Relaxed crystal structures

LiGaSi (F-43m), relaxed in r2SCAN+rVV10:
{"group": "F-43m", "cell": {"a": 5.844}, "sites": [["Ga", "4a", 0, 0, 0], ["Si", "4c", 0.25, 0.25, 0.25], ["Li", "4b", 0.5, 0.5, 0.5]]}

Na2PtGa (F-43m), relaxed in r2SCAN+rVV10:
{"group": "F-43m", "cell": {"a": 6.516}, "sites": [["Ga", "4a", 0, 0, 0], ["Pt", "4c", 0.25, 0.25, 0.25], ["Na", "4b", 0.5, 0.5, 0.5], ["Na", "4d", 0.75, 0.75, 0.75]]}

AuInGa (F-43m), relaxed in r2SCAN+rVV10:
{"group": "F-43m", "cell": {"a": 6.328}, "sites": [["Ga", "4a", 0, 0, 0], ["Au", "4c", 0.25, 0.25, 0.25], ["In", "4b", 0.5, 0.5, 0.5]]}

BaSrAuGa (F-43m), relaxed in r2SCAN+rVV10:
{"group": "F-43m", "cell": {"a": 7.832}, "sites": [["Ga", "4a", 0, 0, 0], ["Au", "4b", 0.5, 0.5, 0.5], ["Ba", "4c", 0.25, 0.25, 0.25], ["Sr", "4d", 0.75, 0.75, 0.75]]}

LiGaGe (F-43m), relaxed in r2SCAN+rVV10:
{"group": "F-43m", "cell": {"a": 5.927}, "sites": [["Ga", "4a", 0, 0, 0], ["Ge", "4c", 0.25, 0.25, 0.25], ["Li", "4b", 0.5, 0.5, 0.5]]}

NaLiPtGa (F-43m), relaxed in r2SCAN+rVV10:
{"group": "F-43m", "cell": {"a": 6.257}, "sites": [["Ga", "4a", 0, 0, 0], ["Pt", "4c", 0.25, 0.25, 0.25], ["Li", "4b", 0.5, 0.5, 0.5], ["Na", "4d", 0.75, 0.75, 0.75]]}

Ga4Si (F-43m), relaxed in r2SCAN+rVV10:
{"group": "F-43m", "cell": {"a": 9.075}, "sites": [["Si", "4a", 0, 0, 0], ["Ga", "16e", 0.1512, 0.1512, 0.1512]]}
